Relaxed structures from a DFT study of B on C's site next to a vacancy of C in SiC (P63mc)

They can include metastable forms and reference structures, such as a clean host or a free molecule. Learned potentials proposed many of the starting structures, and made any amorphous part.

A periodic cell (BC198Si200, charge -1), relaxed in r2SCAN:
399
Lattice="15.3893 0 0 -7.6947 13.3275 0 0 0 20.1545" pbc="T T T"
Si 3.078 -0.001 -0.001
Si 6.157 0.002 0
Si 9.235 0.001 0.007
Si 13.852 2.648 0.007
Si 1.536 2.652 0.005
Si 4.613 2.666 0.001
Si 7.694 2.666 0
Si 10.78 2.651 0.004
Si -3.071 5.322 0
Si 0.005 5.325 0.002
Si 3.083 5.337 0.004
Si -1.528 7.993 0
Si 1.551 8 0.006
Si 4.641 8.02 0.008
Si 0.017 10.664 0.005
Si 3.111 10.66 0.033
Si 4.642 13.308 0.035
Si 6.368 10.562 0.061
C -6.083 10.635 1.849
C 6.144 0.006 1.889
C 9.187 0.02 1.895
C 12.223 0.021 1.915
C 1.524 2.658 1.893
C 4.604 2.674 1.89
C 7.678 2.68 1.889
C 10.756 2.672 1.894
C 13.824 2.676 1.896
C -3.078 5.33 1.889
C -0.001 5.331 1.891
C 9.234 5.329 1.884
C 3.085 5.362 1.893
C 6.147 5.352 1.886
C -4.6 7.98 1.88
C -1.532 7.994 1.89
C 1.541 8.009 1.895
C 7.713 7.964 1.853
C 4.659 8.112 1.901
C -3.065 10.659 1.885
C -0.01 10.669 1.894
C 3.026 10.694 1.911
B 7.592 13.186 1.901
C -4.607 13.323 1.886
Si 7.689 9.798 2.279
Si -0.048 1.732 2.529
Si 3.061 1.769 2.516
Si 6.141 1.784 2.518
Si 9.213 1.792 2.522
Si 12.293 1.784 2.533
Si -1.544 4.438 2.52
Si 1.537 4.442 2.519
Si 10.769 4.445 2.518
Si 4.612 4.454 2.516
Si 7.685 4.458 2.515
Si -3.072 7.101 2.516
Si 0.006 7.107 2.521
Si 6.158 7.142 2.509
Si 9.243 7.108 2.507
Si 3.1 7.162 2.524
Si -4.599 9.753 2.506
Si -1.539 9.773 2.519
Si 1.522 9.783 2.532
Si -6.154 12.406 2.514
Si -3.085 12.441 2.515
Si -0.024 12.447 2.523
Si 3.014 12.469 2.532
Si 4.616 9.973 2.611
Si 5.951 12.334 2.625
C 7.633 9.815 4.3
C -0.016 1.79 4.438
C 3.066 1.778 4.416
C 6.143 1.783 4.415
C 9.217 1.788 4.42
C 12.293 1.789 4.431
C -1.547 4.447 4.418
C 1.533 4.447 4.416
C 4.608 4.449 4.413
C 7.683 4.454 4.413
C 10.761 4.453 4.416
C -3.084 7.11 4.414
C -0.005 7.111 4.418
C 3.071 7.119 4.418
C 6.139 7.121 4.405
C 9.222 7.122 4.402
C -4.63 9.772 4.403
C -1.552 9.775 4.416
C 1.517 9.78 4.427
C -6.154 12.436 4.427
C -3.088 12.441 4.414
C -0.018 12.445 4.421
C 3.047 12.451 4.433
C 4.572 9.784 4.482
C 6.098 12.456 4.502
Si 6.139 0.005 5.038
Si 9.211 0.011 5.048
Si 15.372 0.003 5.027
Si 1.524 2.667 5.037
Si 4.602 2.67 5.034
Si 7.68 2.676 5.037
Si 10.758 2.676 5.043
Si 13.841 2.669 5.047
Si -0.007 5.332 5.037
Si 3.069 5.338 5.034
Si 6.145 5.344 5.031
Si 9.221 5.345 5.032
Si 12.305 5.335 5.037
Si -1.546 7.999 5.037
Si 1.53 8.003 5.042
Si 4.601 8.006 5.047
Si 7.672 8.031 4.986
Si 10.763 8.002 5.03
Si -3.095 10.664 5.031
Si -0.018 10.668 5.043
Si 9.202 10.667 4.992
Si -4.631 13.325 5.037
Si 12.276 0.017 5.074
Si 3.045 10.676 5.067
Si 6.125 10.676 5.051
C 3.07 0.005 6.93
C 6.143 0.006 6.93
C 9.216 0.009 6.939
C 15.38 0.003 6.931
C 1.532 2.67 6.931
C 4.607 2.671 6.927
C 7.683 2.674 6.929
C 10.758 2.674 6.935
C 13.838 2.671 6.938
C -0.007 5.334 6.929
C 3.07 5.336 6.927
C 6.146 5.34 6.923
C 9.224 5.34 6.923
C 12.304 5.334 6.929
C -1.546 7.999 6.928
C 1.531 8.001 6.932
C 4.608 7.999 6.937
C 7.683 8.015 6.897
C 10.764 7.999 6.922
C -3.09 10.664 6.923
C -0.013 10.668 6.934
C 6.148 10.662 6.942
C 9.213 10.657 6.903
C 12.286 0.012 6.957
C 3.058 10.673 6.95
Si 7.685 6.234 7.54
Si 9.222 8.89 7.542
Si -4.634 11.551 7.542
Si 1.528 0.891 7.556
Si 4.605 0.893 7.558
Si 7.68 0.896 7.561
Si 10.754 0.898 7.574
Si 13.841 0.891 7.562
Si -0.008 3.556 7.559
Si 3.069 3.558 7.557
Si 6.145 3.562 7.555
Si 9.222 3.563 7.558
Si 12.301 3.558 7.562
Si -1.546 6.222 7.557
Si 1.532 6.223 7.558
Si 4.608 6.224 7.559
Si 10.765 6.224 7.553
Si -3.087 8.888 7.553
Si -0.008 8.89 7.56
Si 3.069 8.89 7.564
Si 6.149 8.89 7.558
Si -1.552 11.555 7.558
Si 1.523 11.56 7.57
Si 4.606 11.557 7.567
Si 7.686 11.554 7.554
C 7.69 6.226 9.443
C -3.082 8.886 9.45
C 9.228 8.886 9.444
C -4.625 11.55 9.444
C 1.534 0.891 9.454
C 4.611 0.892 9.454
C 7.687 0.893 9.458
C 10.762 0.894 9.467
C 13.845 0.891 9.459
C -0.005 3.556 9.457
C 3.073 3.557 9.454
C 6.15 3.558 9.452
C 9.227 3.559 9.455
C 12.304 3.556 9.458
C -1.543 6.221 9.454
C 1.534 6.222 9.456
C 4.611 6.221 9.455
C 10.768 6.221 9.45
C -0.005 8.888 9.456
C 3.073 8.888 9.46
C 6.152 8.885 9.455
C -1.545 11.554 9.454
C 1.53 11.556 9.464
C 4.611 11.553 9.462
C 7.691 11.552 9.453
Si 3.072 0.001 10.071
Si 6.149 0.003 10.078
Si 9.225 0.005 10.085
Si 12.305 0.003 10.081
Si 15.385 0.001 10.076
Si 1.535 2.667 10.076
Si 4.612 2.669 10.076
Si 7.689 2.67 10.078
Si 10.766 2.67 10.082
Si 13.845 2.667 10.079
Si -0.004 5.333 10.077
Si 3.074 5.333 10.077
Si 6.152 5.335 10.072
Si 9.228 5.335 10.072
Si 12.307 5.333 10.076
Si -1.543 7.998 10.076
Si 1.535 7.999 10.08
Si 4.613 7.998 10.078
Si 7.692 7.999 10.072
Si 10.768 7.998 10.069
Si -3.084 10.664 10.071
Si -0.006 10.665 10.081
Si 3.072 10.665 10.082
Si 6.153 10.663 10.076
Si 9.229 10.662 10.071
C -0.001 0 11.965
C 3.078 -0.001 11.961
C 6.155 0 11.967
C 9.232 0.001 11.974
C 12.31 0 11.97
C 1.539 2.666 11.965
C 4.616 2.666 11.965
C 7.694 2.666 11.967
C 10.771 2.666 11.971
C 13.848 2.665 11.969
C -3.078 5.331 11.965
C 0 5.332 11.967
C 3.077 5.332 11.966
C 6.156 5.332 11.963
C 9.233 5.331 11.962
C -4.616 7.995 11.959
C -1.538 7.997 11.965
C 1.539 7.998 11.97
C 4.616 7.997 11.967
C 7.696 7.995 11.962
C -6.154 10.66 11.96
C -3.077 10.662 11.961
C 0.001 10.662 11.971
C 3.077 10.663 11.971
C 6.156 10.661 11.966
Si 0 1.777 12.595
Si 3.078 1.777 12.594
Si 6.155 1.777 12.597
Si 9.233 1.777 12.602
Si 12.311 1.774 12.603
Si -1.538 4.442 12.597
Si 1.539 4.443 12.597
Si 4.617 4.443 12.596
Si 7.695 4.443 12.596
Si 10.773 4.442 12.597
Si -3.076 7.107 12.594
Si 0.001 7.108 12.599
Si 3.078 7.108 12.598
Si 6.157 7.108 12.594
Si 9.236 7.107 12.592
Si -4.614 9.771 12.589
Si -1.537 9.773 12.596
Si 1.542 9.775 12.604
Si 4.617 9.774 12.598
Si 7.697 9.772 12.592
Si -6.155 12.438 12.592
Si -3.078 12.438 12.594
Si -0.001 12.439 12.601
Si 3.078 12.438 12.604
Si 6.156 12.438 12.597
C 0.004 1.776 14.487
C 3.081 1.776 14.488
C 6.158 1.776 14.492
C 9.236 1.775 14.496
C 12.316 1.768 14.5
C -1.534 4.44 14.491
C 1.543 4.442 14.492
C 4.62 4.442 14.491
C 7.698 4.441 14.491
C 10.779 4.437 14.491
C -3.07 7.104 14.489
C 0.007 7.107 14.494
C 3.082 7.106 14.492
C 6.16 7.106 14.489
C 9.242 7.103 14.485
C -4.605 9.768 14.48
C -1.529 9.771 14.491
C 1.549 9.774 14.502
C 4.622 9.771 14.492
C 7.702 9.769 14.485
C -6.15 12.436 14.484
C -3.073 12.436 14.488
C 0.004 12.438 14.496
C 3.082 12.436 14.499
C 6.16 12.435 14.491
Si 0.005 -0.001 15.111
Si -1.534 2.662 15.117
Si 1.542 2.664 15.115
Si 4.618 2.664 15.116
Si 7.697 2.664 15.117
Si 10.778 2.659 15.12
Si -3.071 5.327 15.115
Si 0.005 5.328 15.118
Si 3.082 5.33 15.119
Si 6.158 5.33 15.115
Si 9.241 5.326 15.112
Si -4.607 7.992 15.109
Si -1.532 7.994 15.116
Si 1.546 7.995 15.121
Si 4.621 7.994 15.115
Si 7.704 7.992 15.107
Si -6.142 10.656 15.101
Si -3.068 10.658 15.11
Si 0.009 10.661 15.121
Si 3.092 10.662 15.132
Si 6.163 10.657 15.112
Si -4.612 13.325 15.11
Si -1.536 13.326 15.116
Si 1.544 13.325 15.123
Si 4.623 13.315 15.129
C -1.532 2.661 17
C 1.544 2.665 17.001
C 4.62 2.665 17.004
C 7.699 2.663 17.005
C 10.781 2.654 17.008
C -3.069 5.324 17.003
C 0.007 5.328 17.006
C 3.085 5.331 17.008
C 6.159 5.328 17.002
C 9.245 5.321 16.998
C -4.601 7.988 16.996
C -1.527 7.993 17.004
C 1.55 7.996 17.01
C 4.623 7.994 16.999
C 7.712 7.984 16.99
C 6.176 10.648 16.994
C -6.129 10.651 16.978
C -3.06 10.657 16.996
C 0.016 10.661 17.009
C 3.104 10.663 17.03
C -7.687 13.325 16.99
C -4.608 13.325 16.993
C -1.533 13.326 17.004
C 1.546 13.323 17.01
C 4.627 13.305 17.022
Si 1.546 0.884 17.631
Si 4.621 0.887 17.635
Si 7.7 0.886 17.638
Si 10.785 0.875 17.648
Si 13.854 0.882 17.636
Si 0.005 3.548 17.639
Si 9.242 3.544 17.636
Si 12.319 3.546 17.638
Si 3.08 3.553 17.64
Si 6.158 3.552 17.636
Si -1.531 6.215 17.637
Si 1.545 6.218 17.641
Si 4.623 6.223 17.641
Si 7.706 6.207 17.625
Si 10.783 6.212 17.631
Si -3.066 8.881 17.632
Si 0.011 8.883 17.639
Si 3.091 8.884 17.647
Si 6.174 8.871 17.619
Si 9.25 8.877 17.621
Si -4.598 11.549 17.621
Si -1.525 11.549 17.635
Si 1.557 11.548 17.648
Si 7.723 11.538 17.602
Si 4.664 11.527 17.685
C 1.547 0.886 19.514
C 4.621 0.89 19.528
C 7.697 0.889 19.531
C 10.786 0.867 19.541
C 13.845 0.883 19.512
C 0 3.548 19.534
C 9.242 3.539 19.53
C 12.315 3.546 19.532
C 3.076 3.557 19.535
C 6.155 3.554 19.53
C -1.533 6.216 19.531
C 1.543 6.222 19.535
C 4.622 6.231 19.54
C 7.711 6.189 19.513
C 10.782 6.209 19.525
C 6.19 8.836 19.493
C -3.063 8.881 19.526
C 0.011 8.885 19.534
C 3.092 8.888 19.542
C 9.255 8.872 19.513
C 1.566 11.55 19.542
C 7.768 11.533 19.455
C -4.577 11.552 19.509
C -1.518 11.551 19.529
C 4.713 11.5 19.632
Si 9.245 5.316 20.149
Si -4.602 7.987 20.146
Si 7.719 7.958 20.124
Si -6.105 10.663 20.123
Si 7.692 13.295 20.134
Si 6.159 5.333 20.152
Si -3.057 10.661 20.15
